Relaxed surfaces of Ta3W (Immm)

Miller indices refer to the conventional cell with roughly a = 3.3 Å, b = 4.6 Å, c = 9.3 Å. A slab's termination, or an adsorbate's site, needn't be the most stable one. Unless it was free, the lattice is the bulk crystal's, which may come from another functional.

A (001) slab with Ta6 beyond the crystal's formula (Ta9W), relaxed in r2SCAN:
10
Lattice="3.2576 0 0 0 4.6225 0 0 0 24.1633" pbc="T T F"
Ta 0 0 7.511
Ta 1.629 2.311 7.48
Ta 0 2.311 9.737
Ta 1.629 0 9.821
W 0 0 12.082
Ta 1.629 2.311 12.082
Ta 1.629 0 14.342
Ta 0 2.311 14.426
Ta 0 0 16.652
Ta 1.629 2.311 16.683

A (001) slab with Ta2 beyond the crystal's formula (Ta8W2), relaxed in r2SCAN:
10
Lattice="3.2576 0 0 0 4.6225 0 0 0 24.3351" pbc="T T F"
Ta 1.629 0 7.572
Ta 0 2.311 7.665
Ta 0 0 9.858
W 1.629 2.311 9.86
Ta 0 2.311 12.1
Ta 1.629 0 12.235
W 0 0 14.475
Ta 1.629 2.311 14.477
Ta 1.629 0 16.67
Ta 0 2.311 16.763

A (001) slab with Ta2W2 beyond the crystal's formula (Ta14W6), relaxed in r2SCAN:
20
Lattice="4.6225 0 0 0 6.5151 0 0 0 24.3351" pbc="T T F"
Ta 0 1.631 7.55
Ta 2.311 3.309 7.675
W 0 4.886 7.684
Ta 2.311 6.467 7.678
Ta 0 3.261 9.85
W 2.311 1.629 9.852
W 2.311 4.887 9.885
Ta 0 6.513 9.853
Ta 2.311 0.004 12.114
Ta 2.311 3.253 12.103
Ta 0 1.624 12.221
Ta 0 4.891 12.232
W 0 -0.001 14.483
Ta 2.311 1.631 14.482
W 0 3.256 14.45
Ta 2.311 4.883 14.486
Ta 0 1.677 16.657
W 2.311 3.258 16.651
Ta 0 4.835 16.66
Ta 2.311 6.513 16.785
